Relaxed point defects in Zr3Al3C5 (P63/mmc)

Each is one defect in a periodic cell, named by the atoms that it adds and removes. Nearby atoms may have rearranged, and its site needn't be the most stable one. Unless it was free, the lattice is the bulk crystal's, which may come from another functional.

One interstitial F atom (Al24C40FZr24), relaxed in PBEsol with the lattice free:
89
Lattice="-3.3374 -5.7812 0 -6.6748 0 0 0 0.0002 -27.5896" pbc="T T T"
Zr -6.68 -5.776 -27.572
Zr -3.342 -5.773 -27.582
Zr -5.008 -2.89 -27.586
Zr -1.677 -2.89 -27.586
C -6.68 -3.853 -26.213
C -3.342 -3.853 -26.213
C -5.011 -0.958 -26.216
C -1.674 -0.958 -26.216
Zr -8.348 -4.811 -24.955
Zr -5.011 -4.811 -24.955
Zr -6.68 -1.927 -24.978
Zr -3.342 -1.927 -24.972
C -5.01 -2.89 -23.462
C -1.674 -2.89 -23.462
C -6.68 -5.774 -23.386
C -3.342 -5.773 -23.392
Al -6.68 -3.817 -22.722
Al -3.342 -3.821 -22.72
Al -5.014 -0.99 -22.734
Al -1.67 -0.99 -22.734
Al -6.68 -5.776 -20.821
Al -3.342 -5.776 -20.802
C -6.68 -3.849 -20.716
C -3.342 -3.849 -20.715
C -5.011 -0.959 -20.723
C -1.674 -0.959 -20.723
Al -5.011 -2.885 -20.608
Al -1.673 -2.885 -20.608
Al -6.68 -3.883 -18.702
Al -3.342 -3.879 -18.7
Al -5.008 -0.928 -18.715
Al -1.676 -0.928 -18.715
C -5.011 -2.883 -18.058
C -1.673 -2.883 -18.058
C -6.68 -5.78 -17.979
C -0.005 0 -17.985
Zr -8.347 -4.818 -16.463
Zr -5.012 -4.818 -16.463
Zr -6.68 -1.92 -16.487
Zr -3.342 -1.919 -16.48
C -6.68 -3.848 -15.223
C -3.342 -3.848 -15.225
C -5.011 -0.962 -15.225
C -1.673 -0.962 -15.225
Zr -5.016 -2.883 -13.859
Zr -1.669 -2.883 -13.859
Zr -0.005 -0.003 -13.856
Zr -6.68 -5.779 -13.838
C -8.347 -4.815 -12.493
C -5.012 -4.815 -12.493
C -6.68 -1.923 -12.503
C -3.342 -1.922 -12.492
Zr -3.342 -3.85 -11.277
Zr -6.68 -3.828 -11.195
Zr -5.03 -0.971 -11.194
Zr -1.654 -0.971 -11.194
C -8.285 -2.851 -9.804
C -5.075 -2.851 -9.804
C -6.68 -0.07 -9.804
C -6.68 -5.778 -9.536
Al -8.416 -4.775 -8.943
Al -4.943 -4.775 -8.943
Al -3.342 -2.003 -8.943
Al -6.68 -1.924 -8.938
F -3.342 -3.851 -8.372
Al -6.68 -5.778 -7.131
C -6.68 -1.924 -6.888
C -8.315 -4.833 -6.847
C -5.044 -4.833 -6.847
C -3.342 -1.886 -6.846
Al -3.342 -5.771 -6.738
Al -5.004 -2.891 -6.737
Al -1.68 -2.891 -6.737
Al -8.285 -4.851 -4.861
Al -5.074 -4.851 -4.861
Al -3.342 -1.85 -4.861
Al -6.68 -1.923 -4.843
C -3.342 -5.774 -4.184
C -5.008 -2.889 -4.184
C -1.676 -2.889 -4.184
C -6.68 -5.778 -4.016
Zr -6.68 -3.858 -2.601
Zr -3.342 -3.851 -2.645
Zr -5.005 -0.957 -2.599
Zr -1.68 -0.957 -2.599
C -8.353 -4.812 -1.359
C -5.006 -4.812 -1.359
C -6.68 -1.924 -1.352
C -3.342 -1.929 -1.359
